Relaxed structures: I4/mcm Hf2Ge(112) on Pmc21 AlGaN2(010) [wurtzite (10-10)]

1 cell of Hf2Ge(112) on 3 of AlGaN2(010), with [11-1] along [001]; the film is strained by +1.3% and −4.8% in the plane and +1.0% along its normal. The learned potential PET-MAD placed the film on the substrate, for up to three pairs of terminations. DFT then relaxed up to 6 Å on each side of the interface, with the rest of the substrate held and the rest of the film rigid, and the same atoms of each slab alone.

The interface (24 Al, 24 Ga, 12 Ge, 24 Hf and 48 N atoms), relaxed in r2SCAN+rVV10:
132
Lattice="0 5.0877 0 -9.4244 0 0 0 0 48" pbc="T T F"
N -6.283 1.965 6.907
N -3.141 1.965 6.907
N 0 1.965 6.907
Ga -6.283 0.17 7.121
Ga -3.142 0.17 7.121
Ga 0 0.17 7.121
Al -7.853 2.531 7.67
Al -4.711 2.531 7.67
Al -1.57 2.531 7.67
N -7.853 4.422 7.776
N -4.712 4.422 7.776
N -1.57 4.422 7.776
N -7.854 1.895 9.511
N -4.713 1.895 9.511
N -1.571 1.895 9.511
Al -7.854 0.012 9.595
Al -4.712 0.012 9.595
Al -1.571 0.012 9.595
Ga -6.283 2.53 10.439
Ga -3.142 2.53 10.439
Ga 0 2.53 10.439
N -6.283 4.499 10.421
N -3.142 4.499 10.421
N 0 4.499 10.421
Ga -6.283 0.002 12.279
Ga -3.141 0.002 12.279
Ga 0 0.002 12.279
N -6.283 1.963 12.308
N -3.141 1.963 12.308
N 0 1.963 12.308
Al -7.854 2.544 13.18
Al -4.712 2.544 13.18
Al -1.571 2.544 13.18
N -7.854 4.433 13.217
N -4.712 4.433 13.217
N -1.571 4.433 13.217
N -7.854 1.889 14.945
N -4.712 1.889 14.945
N -1.571 1.889 14.945
Al -7.854 0 14.982
Al -4.712 0 14.982
Al -1.571 0 14.982
Ga -6.283 2.546 15.883
Ga -3.141 2.546 15.883
Ga 0 2.546 15.883
N -6.283 4.507 15.854
N -3.141 4.507 15.854
N 0 4.507 15.854
Ga -6.283 0.002 17.714
Ga -3.141 0.002 17.714
Ga 0 0.002 17.714
N -6.283 1.963 17.743
N -3.141 1.963 17.743
N 0 1.963 17.743
Al -7.854 2.544 18.615
Al -4.712 2.544 18.615
Al -1.571 2.544 18.615
N -7.854 4.433 18.652
N -4.712 4.433 18.652
N -1.571 4.433 18.652
Al -7.854 0 20.417
Al -4.712 0 20.417
Al -1.571 0 20.417
N -7.854 1.889 20.38
N -4.712 1.889 20.38
N -1.571 1.889 20.38
Ga -6.283 2.546 21.318
Ga -3.141 2.546 21.318
Ga 0 2.546 21.318
N -6.283 4.507 21.289
N -3.141 4.507 21.289
N 0 4.507 21.289
Ga -3.141 0.005 23.147
Ga -9.413 5.085 23.148
Ga -6.294 5.085 23.148
N -9.417 1.955 23.173
N -6.29 1.955 23.173
N -3.141 1.962 23.16
Al -4.709 2.546 24.031
Al -1.573 2.545 24.031
Al -7.854 2.528 24.061
N -7.854 4.421 24.111
N -4.722 4.433 24.066
N -1.561 4.433 24.066
N -7.854 1.837 25.847
N -4.704 1.887 25.777
N -1.579 1.887 25.777
Al -4.742 5.083 25.83
Al -1.541 5.083 25.83
Al -7.854 5.034 25.908
Ga -6.256 2.47 26.74
Ga -0.026 2.47 26.74
N -3.141 4.552 26.656
Ga -3.141 2.614 26.845
N -9.42 4.442 26.779
N -6.287 4.442 26.779
Hf -3.141 0.471 28.49
Hf -9.393 4.444 28.92
Hf -6.314 4.444 28.919
Ge -5.478 1.863 29.062
Ge -0.804 1.864 29.061
Hf -3.141 3.161 29.945
Hf -7.853 1.832 30.558
Hf -4.593 0.609 31.395
Hf -1.69 0.609 31.394
Ge -5.545 3.167 31.38
Ge -0.737 3.167 31.38
Hf -7.854 4.511 32.138
Hf -3.141 3.058 32.938
Hf -9.29 1.865 33.697
Hf -6.418 1.862 33.691
Ge -5.477 4.404 33.694
Ge -0.806 4.407 33.691
Hf -3.141 0.657 34.452
Hf -7.855 4.296 35.248
Ge -0.765 0.549 36.006
Ge -5.518 0.552 36.003
Hf -4.578 3.098 36.009
Hf -1.705 3.094 36.002
Hf -7.855 1.89 36.705
Hf -3.142 0.444 37.615
Ge -5.462 1.83 38.287
Ge -0.823 1.827 38.287
Hf -9.289 4.348 38.326
Hf -6.417 4.351 38.327
Hf -3.141 3.107 39.271
Hf -7.854 1.69 39.744
Hf -4.689 0.464 40.523
Hf -1.592 0.462 40.527
Ge -5.531 3.023 40.805
Ge -0.747 3.023 40.804
Hf -7.852 4.294 41.128

The strained slab of I4/mcm Hf2Ge(112) alone (12 Ge and 24 Hf atoms), relaxed in r2SCAN+rVV10:
36
Lattice="0 5.0877 0 -9.4244 0 0 0 0 25.6" pbc="T T F"
Hf -3.139 0.491 6.563
Ge -5.478 1.804 6.759
Ge -0.799 1.804 6.758
Hf -9.394 4.35 7.135
Hf -6.308 4.349 7.134
Hf -3.139 3.106 7.867
Hf -7.851 1.77 8.406
Hf -4.583 0.508 9.308
Hf -1.695 0.508 9.307
Ge -5.517 3.035 9.372
Ge -0.761 3.035 9.373
Hf -7.851 4.427 10.024
Hf -3.14 2.981 10.934
Hf -9.288 1.782 11.648
Hf -6.416 1.779 11.641
Ge -5.476 4.322 11.645
Ge -0.804 4.324 11.642
Hf -3.139 0.574 12.403
Hf -7.854 4.213 13.198
Ge -5.516 0.469 13.954
Ge -0.763 0.466 13.957
Hf -4.576 3.015 13.96
Hf -1.704 3.011 13.953
Hf -7.853 1.807 14.656
Hf -3.14 0.361 15.566
Ge -5.461 1.747 16.238
Ge -0.821 1.744 16.238
Hf -9.287 4.265 16.276
Hf -6.415 4.268 16.278
Hf -3.139 3.024 17.221
Hf -7.852 1.607 17.695
Hf -4.687 0.381 18.474
Hf -1.59 0.379 18.477
Ge -5.529 2.94 18.756
Ge -0.745 2.94 18.754
Hf -7.85 4.211 19.078

The interface (24 Al, 24 Ga, 12 Ge, 24 Hf and 48 N atoms), relaxed in r2SCAN+rVV10:
132
Lattice="0 5.0877 0 -9.4244 0 0 0 0 48" pbc="T T F"
N -6.283 1.965 6.927
N -3.141 1.965 6.927
N 0 1.965 6.927
Ga -6.283 0.17 7.14
Ga -3.142 0.17 7.14
Ga 0 0.17 7.14
Al -7.853 2.531 7.689
Al -4.711 2.531 7.689
Al -1.57 2.531 7.689
N -7.853 4.422 7.795
N -4.712 4.422 7.795
N -1.57 4.422 7.795
N -7.854 1.895 9.531
N -4.713 1.895 9.531
N -1.571 1.895 9.531
Al -7.854 0.012 9.615
Al -4.712 0.012 9.615
Al -1.571 0.012 9.615
N -6.283 4.499 10.44
N -3.142 4.499 10.44
N 0 4.499 10.44
Ga -6.283 2.53 10.458
Ga -3.142 2.53 10.458
Ga 0 2.53 10.458
Ga -6.283 0.002 12.298
Ga -3.141 0.002 12.298
Ga 0 0.002 12.298
N -6.283 1.963 12.327
N -3.141 1.963 12.327
N 0 1.963 12.327
Al -7.854 2.544 13.199
Al -4.712 2.544 13.199
Al -1.571 2.544 13.199
N -7.854 4.433 13.236
N -4.712 4.433 13.236
N -1.571 4.433 13.236
Al -7.854 0 15.002
Al -4.712 0 15.002
Al -1.571 0 15.002
N -7.854 1.889 14.964
N -4.712 1.889 14.964
N -1.571 1.889 14.964
Ga -6.283 2.546 15.903
Ga -3.141 2.546 15.903
Ga 0 2.546 15.903
N -6.283 4.507 15.874
N -3.141 4.507 15.874
N 0 4.507 15.874
Ga -6.283 0.002 17.733
Ga -3.141 0.002 17.733
Ga 0 0.002 17.733
N -6.283 1.963 17.762
N -3.141 1.963 17.762
N 0 1.963 17.762
Al -7.854 2.544 18.634
Al -4.712 2.544 18.634
Al -1.571 2.544 18.634
N -7.854 4.433 18.672
N -4.712 4.433 18.672
N -1.571 4.433 18.672
Al -7.854 0 20.437
Al -4.712 0 20.437
Al -1.571 0 20.437
N -7.854 1.889 20.399
N -4.712 1.889 20.399
N -1.571 1.889 20.399
Ga -6.283 2.546 21.338
Ga -3.141 2.546 21.338
Ga 0 2.546 21.338
N -6.283 4.507 21.309
N -3.141 4.507 21.309
N 0 4.507 21.309
Ga -9.389 0.003 23.145
Ga -3.176 0.002 23.145
Ga -6.283 0.019 23.192
N -9.399 1.955 23.192
N -6.282 1.981 23.198
N -3.167 1.954 23.192
Al -1.571 2.492 24.022
N -1.57 4.373 23.975
Al -7.832 2.571 24.104
Al -4.732 2.571 24.105
N -7.86 4.466 24.143
N -4.705 4.467 24.143
Al -1.57 4.974 25.681
N -1.57 1.804 25.784
Al -7.885 0.059 25.938
Al -4.679 0.059 25.938
N -7.823 1.951 25.876
N -4.741 1.95 25.876
Ga -9.416 2.612 26.738
Ga -3.148 2.612 26.738
N -6.282 4.569 26.757
N -3.055 4.576 26.787
N -0.085 4.576 26.787
Ga -6.282 2.529 27.029
Hf -1.569 0.901 28.091
Hf -6.281 4.87 28.791
Hf -3.053 3.558 29.343
Hf -0.085 3.558 29.342
Ge -8.599 1.018 29.473
Ge -3.963 1.018 29.473
Hf -6.281 2.387 30.25
Hf -1.569 0.885 31.048
Ge -8.668 2.241 31.747
Ge -3.895 2.241 31.748
Hf -7.724 4.784 31.783
Hf -4.839 4.784 31.782
Hf -1.569 3.581 32.576
Hf -6.281 2.163 33.332
Hf -3.006 0.964 34.096
Hf -0.133 0.96 34.089
Ge -8.617 3.503 34.093
Ge -3.946 3.506 34.089
Hf -6.281 4.843 34.85
Hf -1.571 3.395 35.646
Hf -7.714 2.196 36.386
Hf -4.849 2.197 36.385
Ge -8.649 4.745 36.389
Ge -3.914 4.745 36.393
Hf -1.57 0.999 37.162
Hf -6.283 4.635 37.995
Ge -8.607 0.928 38.706
Ge -3.959 0.927 38.707
Hf -3.007 3.453 38.675
Hf -0.13 3.454 38.672
Hf -6.283 2.2 39.617
Hf -1.571 0.884 40.203
Hf -7.788 4.616 40.896
Hf -4.778 4.619 40.901
Ge -8.695 2.087 41.095
Ge -3.868 2.09 41.096

The strained slab of I4/mcm Hf2Ge(112) alone (12 Ge and 24 Hf atoms), relaxed in r2SCAN+rVV10:
36
Lattice="0 5.0877 0 -9.4244 0 0 0 0 26.88" pbc="T T F"
Hf -1.565 1.11 6.935
Hf -6.277 4.709 7.798
Ge -8.551 1.008 7.985
Ge -4.002 1.008 7.984
Hf -3.001 3.57 8.404
Hf -0.128 3.569 8.404
Hf -6.277 2.285 9.207
Hf -1.565 0.913 9.827
Hf -7.725 4.809 10.558
Hf -4.829 4.809 10.557
Ge -8.667 2.25 10.653
Ge -3.886 2.249 10.654
Hf -1.565 3.619 11.397
Hf -6.277 2.185 12.219
Hf -0.129 0.981 12.945
Ge -8.613 3.524 12.949
Ge -3.941 3.527 12.945
Hf -3.001 0.985 12.952
Hf -6.277 4.864 13.706
Hf -1.567 3.416 14.502
Hf -7.71 2.217 15.242
Hf -4.845 2.218 15.241
Ge -8.645 4.766 15.246
Ge -3.91 4.766 15.249
Hf -1.566 1.02 16.018
Hf -6.278 4.655 16.851
Hf -3.002 3.474 17.532
Hf -0.126 3.475 17.528
Ge -8.603 0.949 17.562
Ge -3.954 0.948 17.563
Hf -6.279 2.221 18.473
Hf -1.566 0.905 19.059
Hf -7.783 4.637 19.752
Hf -4.774 4.64 19.757
Ge -8.69 2.108 19.951
Ge -3.863 2.111 19.952

The interface (24 Al, 24 Ga, 12 Ge, 24 Hf and 48 N atoms), relaxed in r2SCAN+rVV10:
132
Lattice="0 5.0877 0 -9.4244 0 0 0 0 48" pbc="T T F"
N -6.283 1.965 6.601
N -3.141 1.965 6.601
N 0 1.965 6.601
Ga -6.283 0.17 6.815
Ga -3.142 0.17 6.815
Ga 0 0.17 6.815
Al -7.853 2.531 7.364
Al -4.711 2.531 7.364
Al -1.57 2.531 7.364
N -7.853 4.422 7.47
N -4.712 4.422 7.47
N -1.57 4.422 7.47
N -7.854 1.895 9.205
N -4.713 1.895 9.205
N -1.571 1.895 9.205
Al -7.854 0.012 9.289
Al -4.712 0.012 9.289
Al -1.571 0.012 9.289
Ga -6.283 2.53 10.133
Ga -3.142 2.53 10.133
Ga 0 2.53 10.133
N -6.283 4.499 10.115
N -3.142 4.499 10.115
N 0 4.499 10.115
Ga -6.283 0.002 11.973
Ga -3.141 0.002 11.973
Ga 0 0.002 11.973
N -6.283 1.963 12.002
N -3.141 1.963 12.002
N 0 1.963 12.002
Al -7.854 2.544 12.874
Al -4.712 2.544 12.874
Al -1.571 2.544 12.874
N -7.854 4.433 12.911
N -4.712 4.433 12.911
N -1.571 4.433 12.911
N -7.854 1.889 14.639
N -4.712 1.889 14.639
N -1.571 1.889 14.639
Al -7.854 0 14.676
Al -4.712 0 14.676
Al -1.571 0 14.676
N -6.283 4.507 15.548
N -3.141 4.507 15.548
N 0 4.507 15.548
Ga -6.283 2.546 15.577
Ga -3.141 2.546 15.577
Ga 0 2.546 15.577
Ga -6.283 0.002 17.408
Ga -3.141 0.002 17.408
Ga 0 0.002 17.408
N -6.283 1.963 17.437
N -3.141 1.963 17.437
N 0 1.963 17.437
Al -7.854 2.544 18.309
Al -4.712 2.544 18.309
Al -1.571 2.544 18.309
N -7.854 4.433 18.346
N -4.712 4.433 18.346
N -1.571 4.433 18.346
Al -7.854 0 20.111
Al -4.712 0 20.111
Al -1.571 0 20.111
N -7.854 1.889 20.074
N -4.712 1.889 20.074
N -1.571 1.889 20.074
Ga -6.283 2.546 21.012
Ga -3.141 2.546 21.012
Ga 0 2.546 21.012
N -6.283 4.507 20.983
N -3.141 4.507 20.983
N 0 4.507 20.983
Ga 0.001 0.001 22.844
N 0.001 1.955 22.847
Ga -6.3 5.084 22.848
Ga -3.123 5.084 22.848
N -6.29 1.957 22.865
N -3.132 1.957 22.865
Al -7.871 2.54 23.731
Al -4.711 2.54 23.711
Al -1.552 2.54 23.731
N -4.712 4.425 23.748
N -7.872 4.429 23.804
N -1.551 4.43 23.804
N -7.888 1.867 25.473
N -4.711 1.859 25.478
N -1.534 1.867 25.473
Al -4.711 5.063 25.514
Al -7.885 5.064 25.601
Al -1.537 5.064 25.602
Ga -6.29 2.492 26.379
Ga -3.132 2.492 26.38
N -6.266 4.473 26.374
N -3.155 4.473 26.374
Ga 0.001 2.47 26.593
N -9.423 4.487 26.628
Hf -6.209 4.539 28.469
Hf -3.209 4.539 28.469
Ge -7.363 2.054 28.584
Ge -2.054 2.054 28.584
Hf -9.421 0.142 28.704
Hf -4.708 2.004 29.979
Ge -7.107 0.714 30.768
Ge -2.309 0.714 30.767
Hf -7.964 3.265 30.922
Hf -1.453 3.264 30.923
Hf -4.708 4.435 31.513
Hf -9.42 0.763 32.357
Hf -6.147 1.994 33.101
Hf -3.269 1.994 33.101
Ge -7.065 4.544 33.142
Ge -2.351 4.544 33.144
Hf -9.42 3.164 33.881
Hf -4.709 4.612 34.676
Hf -7.984 0.726 35.431
Hf -1.432 0.723 35.438
Ge -7.044 3.271 35.435
Ge -2.372 3.268 35.432
Hf -4.709 1.928 36.144
Hf -9.421 3.372 36.976
Ge -7.095 2.011 37.718
Ge -2.323 2.009 37.718
Hf -6.146 4.572 37.779
Hf -3.269 4.569 37.781
Hf -9.421 0.684 38.544
Hf -4.708 2.086 39.188
Hf -1.445 3.349 39.972
Hf -7.971 3.351 39.972
Ge -7.003 0.799 40.306
Ge -2.41 0.797 40.306
Hf -4.708 4.526 40.569
Hf -9.422 0.804 41.452

The strained slab of I4/mcm Hf2Ge(112) alone (12 Ge and 24 Hf atoms), relaxed in r2SCAN+rVV10:
36
Lattice="0 5.0877 0 -9.4244 0 0 0 0 26.88" pbc="T T F"
Ge -7.136 1.889 6.907
Ge -2.271 1.89 6.908
Hf -6.188 4.421 7.114
Hf -3.219 4.421 7.114
Hf -9.416 0.586 7.808
Hf -4.704 1.987 8.449
Ge -7.034 0.711 9.292
Ge -2.373 0.711 9.292
Hf -7.968 3.228 9.332
Hf -1.439 3.228 9.334
Hf -4.704 4.426 10.002
Hf -9.416 0.772 10.829
Hf -6.138 1.969 11.625
Hf -3.27 1.969 11.624
Ge -7.069 4.518 11.616
Ge -2.338 4.518 11.617
Hf -9.415 3.158 12.381
Hf -4.705 4.607 13.177
Hf -7.979 0.721 13.931
Hf -1.428 0.717 13.938
Ge -7.039 3.266 13.935
Ge -2.368 3.263 13.932
Hf -4.704 1.923 14.644
Hf -9.417 3.367 15.476
Ge -7.091 2.006 16.218
Ge -2.318 2.003 16.218
Hf -6.141 4.567 16.28
Hf -3.264 4.564 16.281
Hf -9.416 0.678 17.044
Hf -4.703 2.08 17.688
Hf -7.967 3.345 18.472
Hf -1.44 3.344 18.472
Ge -6.999 0.793 18.806
Ge -2.406 0.791 18.806
Hf -4.703 4.521 19.07
Hf -9.417 0.799 19.952
